Relaxed surfaces of CuZn2InS4 (I-42m)

Miller indices refer to the conventional cell with roughly a = 5.5 Å, c = 11.0 Å. A slab's termination, or an adsorbate's site, needn't be the most stable one. Unless it was free, the lattice is the bulk crystal's, which may come from another functional.

A (102) slab with O added as an adsorbate (4 Cu, 4 In, 1 O, 16 S and 8 Zn atoms), relaxed in r2SCAN with the first 16 atoms held:
33
Lattice="5.4535 0 0 0 15.4597 0 0 0 20.3001" pbc="T T F"
S 4.107 11.416 5.74
S 3.925 3.825 5.814
S 4.065 0.055 5.908
S 4.113 7.672 5.864
Zn 3.013 9.506 6.445
Zn 2.93 1.96 6.541
Cu 3.083 5.804 6.476
In 3.035 13.382 6.505
Cu 5.241 11.592 7.738
Zn 5.365 0.052 7.831
In 5.282 4.029 7.837
Zn 5.36 7.72 7.765
S 1.209 9.728 7.844
S 1.403 5.906 7.966
S 1.257 1.916 8.072
S 1.15 13.506 8.052
S 3.904 11.664 9.654
S 3.879 0.056 9.751
S 3.953 3.801 9.945
S 4.176 7.651 9.868
Zn 2.6 13.529 9.929
Zn 2.682 5.831 10.015
Cu 2.507 1.963 10.058
In 2.495 9.49 10.05
In 0.302 0.201 11.293
Zn 0.304 3.973 11.329
Cu 0.456 7.585 11.31
Zn 5.335 11.961 11.35
S 1.475 5.734 11.936
S 1.363 13.545 11.904
S 1.421 2.11 12.087
S 1.217 9.423 12.229
O 5.355 10.365 12.304

A (102) slab with O added as an adsorbate (4 Cu, 4 In, 1 O, 16 S and 8 Zn atoms), relaxed in r2SCAN with the first 16 atoms held:
33
Lattice="5.4535 0 0 0 15.4597 0 0 0 20.3001" pbc="T T F"
S 4.107 11.416 5.74
S 3.925 3.825 5.814
S 4.065 0.055 5.908
S 4.113 7.672 5.864
Zn 3.013 9.506 6.445
Zn 2.93 1.96 6.541
Cu 3.083 5.804 6.476
In 3.035 13.382 6.505
Cu 5.241 11.592 7.738
Zn 5.365 0.052 7.831
In 5.282 4.029 7.837
Zn 5.36 7.72 7.765
S 1.209 9.728 7.844
S 1.403 5.906 7.966
S 1.257 1.916 8.072
S 1.15 13.506 8.052
S 3.874 0.091 9.724
S 4.008 11.662 9.722
S 4.132 7.696 9.817
Zn 2.67 13.525 9.937
S 3.915 3.827 9.991
Zn 2.652 5.871 10.035
In 2.548 9.564 9.969
Cu 2.355 1.925 10.185
In 0.292 0.107 11.291
Zn 0.289 4.228 11.349
Cu 0.336 7.897 11.296
Zn 0.222 11.651 11.254
S 1.394 6.058 11.911
S 1.422 13.511 11.88
S 1.226 9.813 12.011
S 1.504 2.448 12.177
O 0.279 1.465 12.791

A (102) slab with O added as an adsorbate (4 Cu, 4 In, 1 O, 16 S and 8 Zn atoms), relaxed in r2SCAN with the first 16 atoms held:
33
Lattice="5.4535 0 0 0 15.4597 0 0 0 20.3001" pbc="T T F"
S 4.107 11.416 5.74
S 3.925 3.825 5.814
S 4.065 0.055 5.908
S 4.113 7.672 5.864
Zn 3.013 9.506 6.445
Zn 2.93 1.96 6.541
Cu 3.083 5.804 6.476
In 3.035 13.382 6.505
Cu 5.241 11.592 7.738
Zn 5.365 0.052 7.831
In 5.282 4.029 7.837
Zn 5.36 7.72 7.765
S 1.209 9.728 7.844
S 1.403 5.906 7.966
S 1.257 1.916 8.072
S 1.15 13.506 8.052
S 3.955 11.678 9.747
S 3.863 15.437 9.667
Cu 2.745 1.973 9.787
S 4.13 7.672 9.842
S 3.96 3.898 9.943
Zn 2.611 5.876 10.021
In 2.559 9.557 9.964
Zn 2.535 13.518 9.983
Cu 0.357 7.74 11.338
Zn 0.173 11.601 11.284
Zn 0.213 4.077 11.447
In 5.37 0.131 11.569
O 2.4 1.819 11.812
S 1.258 13.539 11.922
S 1.404 5.874 11.954
S 1.191 9.734 11.984
S 1.011 2.109 12.539

A (102) slab with S added as an adsorbate (4 Cu, 4 In, 17 S and 8 Zn atoms), relaxed in r2SCAN with the first 16 atoms held:
33
Lattice="5.4535 0 0 0 15.4597 0 0 0 20.3001" pbc="T T F"
S 4.107 11.416 5.74
S 3.925 3.825 5.814
S 4.065 0.055 5.908
S 4.113 7.672 5.864
Zn 3.013 9.506 6.445
Zn 2.93 1.96 6.541
Cu 3.083 5.804 6.476
In 3.035 13.382 6.505
Cu 5.241 11.592 7.738
Zn 5.365 0.052 7.831
In 5.282 4.029 7.837
Zn 5.36 7.72 7.765
S 1.209 9.728 7.844
S 1.403 5.906 7.966
S 1.257 1.916 8.072
S 1.15 13.506 8.052
S 3.874 0.011 9.663
Cu 2.67 1.97 9.818
S 4.143 7.689 9.841
S 3.904 11.734 9.756
S 4.054 3.831 10.027
Zn 2.678 5.872 10.019
In 2.562 9.598 9.967
Zn 2.46 13.618 10.047
Cu 0.374 7.736 11.336
Zn 0.122 11.643 11.301
Zn 0.412 4.119 11.392
In 5.09 0.181 11.813
S 1.619 1.874 11.831
S 1.503 5.921 11.982
S 1.16 9.758 11.963
S 1.114 13.597 11.964
S 3.184 1.365 13.132

A (102) slab with S added as an adsorbate (4 Cu, 4 In, 17 S and 8 Zn atoms, net moment 1.1 μB), relaxed in r2SCAN with the first 16 atoms held:
33
Lattice="5.4535 0 0 0 15.4597 0 0 0 20.3001" pbc="T T F"
S 4.107 11.416 5.74
S 3.925 3.825 5.814
S 4.065 0.055 5.908
S 4.113 7.672 5.864
Zn 3.013 9.506 6.445
Zn 2.93 1.96 6.541
Cu 3.083 5.804 6.476
In 3.035 13.382 6.505
Cu 5.241 11.592 7.738
Zn 5.365 0.052 7.831
In 5.282 4.029 7.837
Zn 5.36 7.72 7.765
S 1.209 9.728 7.844
S 1.403 5.906 7.966
S 1.257 1.916 8.072
S 1.15 13.506 8.052
S 3.937 0.072 9.708
S 4.055 11.672 9.707
S 3.896 3.83 9.948
S 4.054 7.717 9.851
Zn 2.691 13.562 9.863
Zn 2.634 5.834 10.038
In 2.518 9.708 9.998
Cu 2.526 1.941 10.063
Zn 0.262 3.845 11.358
Cu 0.269 7.772 11.374
Zn 5.397 11.829 11.659
In 5.436 15.349 11.708
S 1.219 5.83 11.832
S 1.284 1.93 12.01
S 1.033 9.796 11.958
S 1.761 13.484 11.974
S 4.158 13.484 12.862

A (102) slab (4 Cu, 4 In, 16 S and 8 Zn atoms), relaxed in r2SCAN with the first 16 atoms held:
32
Lattice="5.4535 0 0 0 15.4597 0 0 0 20.3001" pbc="T T F"
S 4.107 11.416 5.74
S 3.925 3.825 5.814
S 4.065 0.055 5.908
S 4.113 7.672 5.864
Zn 3.013 9.506 6.445
Zn 2.93 1.96 6.541
Cu 3.083 5.804 6.476
In 3.035 13.382 6.505
Cu 5.241 11.592 7.738
Zn 5.365 0.052 7.831
In 5.282 4.029 7.837
Zn 5.36 7.72 7.765
S 1.209 9.728 7.844
S 1.403 5.906 7.966
S 1.257 1.916 8.072
S 1.15 13.506 8.052
S 3.874 0.063 9.749
S 3.982 11.654 9.729
S 4.132 7.664 9.835
S 3.938 3.844 9.956
Zn 2.634 5.851 10.036
In 2.554 9.539 9.964
Zn 2.636 13.517 9.969
Cu 2.517 1.98 10.059
In 0.3 0.183 11.3
Cu 0.353 7.759 11.329
Zn 0.198 11.599 11.261
Zn 0.287 4.057 11.357
S 1.387 5.892 11.938
S 1.33 13.509 11.89
S 1.198 9.739 11.988
S 1.382 2.146 12.059

A (102) slab (4 Cu, 4 In, 16 S and 8 Zn atoms), relaxed in HSE06+D4 with the first 16 atoms held:
32
Lattice="5.4535 0 0 0 15.4597 0 0 0 20.3001" pbc="T T F"
S 4.107 11.416 5.74
S 3.925 3.825 5.814
S 4.065 0.055 5.908
S 4.113 7.672 5.864
Zn 3.013 9.506 6.445
Zn 2.93 1.96 6.541
Cu 3.083 5.804 6.476
In 3.035 13.382 6.505
Cu 5.241 11.592 7.738
Zn 5.365 0.052 7.831
In 5.282 4.029 7.837
Zn 5.36 7.72 7.765
S 1.209 9.728 7.844
S 1.403 5.906 7.966
S 1.257 1.916 8.072
S 1.15 13.506 8.052
S 3.877 0.054 9.729
S 3.962 11.66 9.72
S 4.107 7.686 9.808
S 3.955 3.859 9.932
In 2.555 9.558 9.934
Cu 2.541 2.006 10.05
Zn 2.63 5.859 10.02
Zn 2.626 13.524 9.959
Zn 0.186 11.609 11.242
In 0.269 0.179 11.285
Cu 0.322 7.744 11.33
Zn 0.289 4.047 11.356
S 1.402 5.875 11.929
S 1.218 9.755 11.946
S 1.315 13.532 11.874
S 1.365 2.11 12.051

A (102) slab with O added as an adsorbate (4 Cu, 4 In, 1 O, 16 S and 8 Zn atoms), relaxed in HSE06+D4 with the first 16 atoms held:
33
Lattice="5.4535 0 0 0 15.4597 0 0 0 20.3001" pbc="T T F"
S 4.107 11.416 5.74
S 3.925 3.825 5.814
S 4.065 0.055 5.908
S 4.113 7.672 5.864
Zn 3.013 9.506 6.445
Zn 2.93 1.96 6.541
Cu 3.083 5.804 6.476
In 3.035 13.382 6.505
Cu 5.241 11.592 7.738
Zn 5.365 0.052 7.831
In 5.282 4.029 7.837
Zn 5.36 7.72 7.765
S 1.209 9.728 7.844
S 1.403 5.906 7.966
S 1.257 1.916 8.072
S 1.15 13.506 8.052
S 3.869 11.682 9.647
S 3.878 0.051 9.729
S 4.154 7.663 9.834
S 3.973 3.822 9.922
Zn 2.576 13.548 9.934
Cu 2.534 1.994 10.042
Zn 2.67 5.836 10
In 2.524 9.508 9.996
In 0.259 0.214 11.282
Zn 0.306 3.97 11.33
Cu 0.421 7.52 11.293
Zn 5.331 11.957 11.325
S 1.508 5.705 11.944
S 1.322 13.58 11.894
S 1.408 2.084 12.073
S 1.294 9.388 12.15
O 0 10.339 12.212

A (102) slab with S added as an adsorbate (4 Cu, 4 In, 17 S and 8 Zn atoms), relaxed in HSE06+D4 with the first 16 atoms held:
33
Lattice="5.4535 0 0 0 15.4597 0 0 0 20.3001" pbc="T T F"
S 4.107 11.416 5.74
S 3.925 3.825 5.814
S 4.065 0.055 5.908
S 4.113 7.672 5.864
Zn 3.013 9.506 6.445
Zn 2.93 1.96 6.541
Cu 3.083 5.804 6.476
In 3.035 13.382 6.505
Cu 5.241 11.592 7.738
Zn 5.365 0.052 7.831
In 5.282 4.029 7.837
Zn 5.36 7.72 7.765
S 1.209 9.728 7.844
S 1.403 5.906 7.966
S 1.257 1.916 8.072
S 1.15 13.506 8.052
S 3.872 15.453 9.637
Cu 2.733 1.992 9.771
S 4.123 7.722 9.819
S 3.879 11.749 9.75
In 2.56 9.622 9.937
S 4.09 3.849 10.016
Zn 2.687 5.889 9.999
Zn 2.435 13.625 10.042
Cu 0.356 7.72 11.336
Zn 0.103 11.643 11.288
Zn 0.453 4.099 11.385
In 5.064 0.175 11.763
S 1.609 1.833 11.772
S 1.18 9.774 11.924
S 1.536 5.903 11.974
S 1.079 13.623 11.954
S 3.155 1.326 13.078
